Relaxed structures from a DFT study of CH3F adsorbed on Si-terminated TaSi2(10-12)

They can include metastable forms and reference structures, such as a clean host or a free molecule. Learned potentials proposed many of the starting structures, and made any amorphous part.

A slab (CFH3Si60Ta27), relaxed in rev-vdW-DF2 with the first 45 atoms held:
92
Lattice="14.3049 0 0 -4.6427 10.6756 0 0 0 25" pbc="T T F"
Si 10.787 1.638 6
Si 6.519 2.264 6.038
Si -0.298 5.197 6
Si 9.74 5.822 6.038
Si 2.923 8.755 6
Si -1.344 9.381 6.038
Si 13.721 0.529 6.488
Si 2.636 4.087 6.488
Si 5.857 7.646 6.488
Ta 8.317 0.564 6.88
Si 4.068 1.101 6.86
Ta 11.538 4.123 6.88
Si 7.289 4.66 6.86
Ta 0.454 7.681 6.88
Si 10.509 8.218 6.86
Ta 0.257 3.004 7.31
Ta 3.478 6.563 7.31
Ta 6.698 10.121 7.31
Ta 1.67 0.107 7.74
Ta 4.891 3.665 7.74
Ta 8.112 7.224 7.74
Si 9.069 3.049 7.759
Si -2.015 6.607 7.759
Si 1.205 10.166 7.759
Si 12.182 1.921 8.132
Si 1.098 5.48 8.132
Si 4.319 9.038 8.132
Si 6.761 2.045 8.581
Si 2.493 2.671 8.62
Si 9.981 5.604 8.581
Si 5.714 6.229 8.62
Si -1.103 9.162 8.581
Si 8.935 9.788 8.62
Si 9.695 0.936 9.069
Si -1.389 4.494 9.069
Si 1.831 8.053 9.069
Si 0.042 1.508 9.442
Si 3.263 5.067 9.442
Si 6.483 8.625 9.442
Ta 4.291 0.971 9.461
Ta 7.512 4.53 9.461
Ta 10.733 8.088 9.461
Ta 10.536 3.411 9.891
Ta -0.548 6.97 9.891
Ta 2.672 10.528 9.891
Ta 11.949 0.514 10.303
Si 5.045 3.44 10.312
Ta 0.865 4.073 10.302
Si 8.271 7.001 10.315
Ta 4.084 7.632 10.3
Si -2.818 10.558 10.312
Si 8.179 2.326 10.697
Si 11.397 5.887 10.7
Si 0.315 9.443 10.696
Si 12.776 3.085 11.176
Si 5.917 6.012 11.243
Si 1.693 6.642 11.173
Si 4.914 10.202 11.175
Si 2.701 2.459 11.26
Si 9.143 9.573 11.26
Si 5.649 1.359 11.713
Si 8.867 4.92 11.722
Si -2.216 8.474 11.714
Ta 0.287 1.411 12.021
Ta 3.507 4.968 12.022
Ta 6.726 8.524 12.022
Si 10.402 1.926 12.21
Si -0.681 5.484 12.208
Si 2.539 9.042 12.209
Ta 3.325 0.23 12.386
Ta 6.543 3.787 12.386
Ta 9.763 7.348 12.4
Ta 7.912 0.914 12.84
Ta 11.134 4.471 12.84
Ta 0.05 8.031 12.839
Si 12.208 0.259 12.944
Si 1.125 3.821 12.943
Si 4.349 7.375 12.94
Si 4.158 2.667 13.238
Si 7.338 6.226 13.228
Si -3.699 9.794 13.232
Si 12.754 2.632 13.577
Si 8.867 3.312 13.622
Si 1.677 6.201 13.573
Si -2.213 6.869 13.62
Si 4.887 9.75 13.576
Si 1.003 10.43 13.619
F 9.223 7.243 15.682
H 7.531 8.364 15.886
H 9.096 9.242 16.068
C 8.55 8.315 16.296
H 8.528 8.129 17.377

A slab (CFH3Si60Ta27), relaxed in rev-vdW-DF2 with the first 45 atoms held:
92
Lattice="14.3049 0 0 -4.6427 10.6756 0 0 0 25" pbc="T T F"
Si 10.787 1.638 6
Si 6.519 2.264 6.038
Si -0.298 5.197 6
Si 9.74 5.822 6.038
Si 2.923 8.755 6
Si -1.344 9.381 6.038
Si 13.721 0.529 6.488
Si 2.636 4.087 6.488
Si 5.857 7.646 6.488
Ta 8.317 0.564 6.88
Si 4.068 1.101 6.86
Ta 11.538 4.123 6.88
Si 7.289 4.66 6.86
Ta 0.454 7.681 6.88
Si 10.509 8.218 6.86
Ta 0.257 3.004 7.31
Ta 3.478 6.563 7.31
Ta 6.698 10.121 7.31
Ta 1.67 0.107 7.74
Ta 4.891 3.665 7.74
Ta 8.112 7.224 7.74
Si 9.069 3.049 7.759
Si -2.015 6.607 7.759
Si 1.205 10.166 7.759
Si 12.182 1.921 8.132
Si 1.098 5.48 8.132
Si 4.319 9.038 8.132
Si 6.761 2.045 8.581
Si 2.493 2.671 8.62
Si 9.981 5.604 8.581
Si 5.714 6.229 8.62
Si -1.103 9.162 8.581
Si 8.935 9.788 8.62
Si 9.695 0.936 9.069
Si -1.389 4.494 9.069
Si 1.831 8.053 9.069
Si 0.042 1.508 9.442
Si 3.263 5.067 9.442
Si 6.483 8.625 9.442
Ta 4.291 0.971 9.461
Ta 7.512 4.53 9.461
Ta 10.733 8.088 9.461
Ta 10.536 3.411 9.891
Ta -0.548 6.97 9.891
Ta 2.672 10.528 9.891
Ta 11.949 0.514 10.302
Si 5.047 3.441 10.313
Ta 0.865 4.073 10.299
Si 8.267 7.001 10.312
Ta 4.086 7.632 10.301
Si -2.817 10.559 10.312
Si 8.178 2.326 10.697
Si 11.4 5.884 10.697
Si 0.315 9.442 10.697
Si 12.778 3.085 11.174
Si 1.693 6.639 11.168
Si 4.914 10.201 11.175
Si 2.701 2.459 11.261
Si 5.921 6.017 11.259
Si 9.143 9.576 11.259
Si 5.648 1.359 11.715
Si 8.869 4.918 11.713
Si -2.214 8.477 11.714
Ta 0.288 1.411 12.022
Ta 3.507 4.969 12.025
Ta 6.729 8.527 12.023
Si 10.403 1.926 12.21
Si -0.681 5.482 12.211
Si 2.54 9.043 12.208
Ta 3.324 0.23 12.387
Ta 6.545 3.788 12.387
Ta 9.765 7.347 12.387
Ta 7.913 0.914 12.839
Ta 11.133 4.473 12.839
Ta 0.052 8.029 12.838
Si 12.211 0.262 12.944
Si 1.128 3.827 12.937
Si 4.346 7.383 12.943
Si 4.158 2.666 13.241
Si 7.376 6.226 13.238
Si -3.707 9.786 13.239
Si 12.759 2.639 13.573
Si 8.866 3.314 13.62
Si 1.699 6.217 13.571
Si -2.218 6.873 13.619
Si 4.896 9.758 13.577
Si 1.003 10.428 13.62
F 1.376 4.833 16.238
H -0.398 5.843 16.176
H -0.496 4.075 16.521
C 0.063 5.001 16.714
H 0.112 5.21 17.79

A slab (CFH3Si60Ta27), relaxed in rev-vdW-DF2 with the first 45 atoms held:
92
Lattice="14.3049 0 0 -4.6427 10.6756 0 0 0 25" pbc="T T F"
Si 10.787 1.638 6
Si 6.519 2.264 6.038
Si -0.298 5.197 6
Si 9.74 5.822 6.038
Si 2.923 8.755 6
Si -1.344 9.381 6.038
Si 13.721 0.529 6.488
Si 2.636 4.087 6.488
Si 5.857 7.646 6.488
Ta 8.317 0.564 6.88
Si 4.068 1.101 6.86
Ta 11.538 4.123 6.88
Si 7.289 4.66 6.86
Ta 0.454 7.681 6.88
Si 10.509 8.218 6.86
Ta 0.257 3.004 7.31
Ta 3.478 6.563 7.31
Ta 6.698 10.121 7.31
Ta 1.67 0.107 7.74
Ta 4.891 3.665 7.74
Ta 8.112 7.224 7.74
Si 9.069 3.049 7.759
Si -2.015 6.607 7.759
Si 1.205 10.166 7.759
Si 12.182 1.921 8.132
Si 1.098 5.48 8.132
Si 4.319 9.038 8.132
Si 6.761 2.045 8.581
Si 2.493 2.671 8.62
Si 9.981 5.604 8.581
Si 5.714 6.229 8.62
Si -1.103 9.162 8.581
Si 8.935 9.788 8.62
Si 9.695 0.936 9.069
Si -1.389 4.494 9.069
Si 1.831 8.053 9.069
Si 0.042 1.508 9.442
Si 3.263 5.067 9.442
Si 6.483 8.625 9.442
Ta 4.291 0.971 9.461
Ta 7.512 4.53 9.461
Ta 10.733 8.088 9.461
Ta 10.536 3.411 9.891
Ta -0.548 6.97 9.891
Ta 2.672 10.528 9.891
Ta 11.949 0.514 10.302
Si 5.046 3.442 10.313
Ta 0.864 4.073 10.298
Si 8.267 7.001 10.312
Ta 4.086 7.631 10.302
Si -2.817 10.559 10.312
Si 8.179 2.326 10.697
Si 11.4 5.885 10.697
Si 0.315 9.442 10.697
Si 12.777 3.084 11.173
Si 1.693 6.641 11.176
Si 4.914 10.201 11.175
Si 2.7 2.46 11.26
Si 5.922 6.018 11.26
Si 9.143 9.577 11.26
Si 5.649 1.36 11.713
Si 8.869 4.918 11.713
Si -2.214 8.477 11.714
Ta 0.288 1.412 12.021
Ta 3.507 4.968 12.023
Ta 6.729 8.528 12.023
Si 10.403 1.926 12.211
Si -0.68 5.483 12.21
Si 2.539 9.042 12.21
Ta 3.325 0.23 12.385
Ta 6.545 3.789 12.387
Ta 9.766 7.348 12.386
Ta 7.913 0.914 12.84
Ta 11.134 4.474 12.84
Ta 0.05 8.03 12.84
Si 12.21 0.268 12.943
Si 1.127 3.82 12.942
Si 4.345 7.38 12.944
Si 4.158 2.668 13.239
Si 7.377 6.226 13.239
Si -3.705 9.786 13.238
Si 12.772 2.653 13.576
Si 8.866 3.315 13.62
Si 1.673 6.193 13.579
Si -2.217 6.872 13.62
Si 4.896 9.758 13.576
Si 1.002 10.431 13.62
H 0.85 1.545 15.868
F 1.905 3.29 15.939
H 2.61 1.397 16.221
C 1.7 1.983 16.412
H 1.487 2.036 17.488

A slab (CFH3Si60Ta27), relaxed in rev-vdW-DF2 with the first 45 atoms held:
92
Lattice="14.3049 0 0 -4.6427 10.6756 0 0 0 25" pbc="T T F"
Si 10.787 1.638 6
Si 6.519 2.264 6.038
Si -0.298 5.197 6
Si 9.74 5.822 6.038
Si 2.923 8.755 6
Si -1.344 9.381 6.038
Si 13.721 0.529 6.488
Si 2.636 4.087 6.488
Si 5.857 7.646 6.488
Ta 8.317 0.564 6.88
Si 4.068 1.101 6.86
Ta 11.538 4.123 6.88
Si 7.289 4.66 6.86
Ta 0.454 7.681 6.88
Si 10.509 8.218 6.86
Ta 0.257 3.004 7.31
Ta 3.478 6.563 7.31
Ta 6.698 10.121 7.31
Ta 1.67 0.107 7.74
Ta 4.891 3.665 7.74
Ta 8.112 7.224 7.74
Si 9.069 3.049 7.759
Si -2.015 6.607 7.759
Si 1.205 10.166 7.759
Si 12.182 1.921 8.132
Si 1.098 5.48 8.132
Si 4.319 9.038 8.132
Si 6.761 2.045 8.581
Si 2.493 2.671 8.62
Si 9.981 5.604 8.581
Si 5.714 6.229 8.62
Si -1.103 9.162 8.581
Si 8.935 9.788 8.62
Si 9.695 0.936 9.069
Si -1.389 4.494 9.069
Si 1.831 8.053 9.069
Si 0.042 1.508 9.442
Si 3.263 5.067 9.442
Si 6.483 8.625 9.442
Ta 4.291 0.971 9.461
Ta 7.512 4.53 9.461
Ta 10.733 8.088 9.461
Ta 10.536 3.411 9.891
Ta -0.548 6.97 9.891
Ta 2.672 10.528 9.891
Ta 11.949 0.514 10.302
Si 5.046 3.441 10.313
Ta 0.865 4.073 10.298
Si 8.267 7.001 10.312
Ta 4.086 7.632 10.301
Si -2.817 10.559 10.312
Si 8.179 2.326 10.697
Si 11.4 5.884 10.697
Si 0.315 9.442 10.697
Si 12.778 3.085 11.173
Si 1.694 6.64 11.168
Si 4.914 10.201 11.175
Si 2.7 2.459 11.262
Si 5.921 6.017 11.259
Si 9.143 9.576 11.259
Si 5.649 1.359 11.714
Si 8.869 4.918 11.713
Si -2.214 8.477 11.713
Ta 0.288 1.411 12.022
Ta 3.506 4.968 12.026
Ta 6.729 8.527 12.023
Si 10.403 1.926 12.21
Si -0.68 5.482 12.212
Si 2.54 9.043 12.208
Ta 3.324 0.23 12.387
Ta 6.545 3.788 12.388
Ta 9.765 7.348 12.386
Ta 7.913 0.914 12.84
Ta 11.134 4.474 12.839
Ta 0.052 8.03 12.837
Si 12.211 0.264 12.943
Si 1.126 3.825 12.936
Si 4.347 7.383 12.943
Si 4.159 2.665 13.241
Si 7.376 6.226 13.238
Si -3.707 9.786 13.239
Si 12.763 2.642 13.573
Si 8.866 3.314 13.62
Si 1.694 6.216 13.571
Si -2.219 6.875 13.618
Si 4.896 9.758 13.577
Si 1.003 10.428 13.62
F 1.163 4.806 16.219
H -0.846 4.485 16.366
H -0.311 6.206 16.399
C -0.087 5.185 16.742
H -0.027 5.146 17.837

A slab (CFH3Si60Ta27), relaxed in rev-vdW-DF2 with the first 45 atoms held:
92
Lattice="14.3049 0 0 -4.6427 10.6756 0 0 0 25" pbc="T T F"
Si 10.787 1.638 6
Si 6.519 2.264 6.038
Si -0.298 5.197 6
Si 9.74 5.822 6.038
Si 2.923 8.755 6
Si -1.344 9.381 6.038
Si 13.721 0.529 6.488
Si 2.636 4.087 6.488
Si 5.857 7.646 6.488
Ta 8.317 0.564 6.88
Si 4.068 1.101 6.86
Ta 11.538 4.123 6.88
Si 7.289 4.66 6.86
Ta 0.454 7.681 6.88
Si 10.509 8.218 6.86
Ta 0.257 3.004 7.31
Ta 3.478 6.563 7.31
Ta 6.698 10.121 7.31
Ta 1.67 0.107 7.74
Ta 4.891 3.665 7.74
Ta 8.112 7.224 7.74
Si 9.069 3.049 7.759
Si -2.015 6.607 7.759
Si 1.205 10.166 7.759
Si 12.182 1.921 8.132
Si 1.098 5.48 8.132
Si 4.319 9.038 8.132
Si 6.761 2.045 8.581
Si 2.493 2.671 8.62
Si 9.981 5.604 8.581
Si 5.714 6.229 8.62
Si -1.103 9.162 8.581
Si 8.935 9.788 8.62
Si 9.695 0.936 9.069
Si -1.389 4.494 9.069
Si 1.831 8.053 9.069
Si 0.042 1.508 9.442
Si 3.263 5.067 9.442
Si 6.483 8.625 9.442
Ta 4.291 0.971 9.461
Ta 7.512 4.53 9.461
Ta 10.733 8.088 9.461
Ta 10.536 3.411 9.891
Ta -0.548 6.97 9.891
Ta 2.672 10.528 9.891
Ta 11.949 0.514 10.303
Si 5.046 3.441 10.312
Ta 0.865 4.073 10.302
Si 8.271 7.001 10.315
Ta 4.084 7.632 10.3
Si -2.818 10.558 10.312
Si 8.179 2.326 10.697
Si 11.397 5.886 10.7
Si 0.315 9.443 10.697
Si 12.776 3.085 11.176
Si 5.918 6.012 11.244
Si 1.693 6.642 11.173
Si 4.914 10.202 11.175
Si 2.701 2.459 11.259
Si 9.143 9.574 11.261
Si 5.649 1.359 11.713
Si 8.867 4.92 11.722
Si -2.215 8.474 11.714
Ta 0.288 1.412 12.021
Ta 3.508 4.968 12.022
Ta 6.726 8.524 12.022
Si 10.402 1.926 12.21
Si -0.681 5.484 12.208
Si 2.54 9.042 12.209
Ta 3.325 0.23 12.385
Ta 6.543 3.787 12.386
Ta 9.763 7.349 12.4
Ta 7.913 0.914 12.84
Ta 11.134 4.472 12.84
Ta 0.05 8.031 12.839
Si 12.207 0.26 12.944
Si 1.125 3.822 12.943
Si 4.349 7.375 12.941
Si 4.157 2.667 13.238
Si 7.34 6.226 13.229
Si -3.697 9.795 13.231
Si 12.754 2.633 13.577
Si 8.867 3.312 13.622
Si 1.678 6.2 13.574
Si -2.213 6.869 13.62
Si 4.888 9.75 13.576
Si 1.003 10.43 13.619
F 9.219 7.281 15.689
H 7.546 8.435 15.863
H 9.125 9.289 16.031
C 8.563 8.376 16.277
H 8.535 8.214 17.362
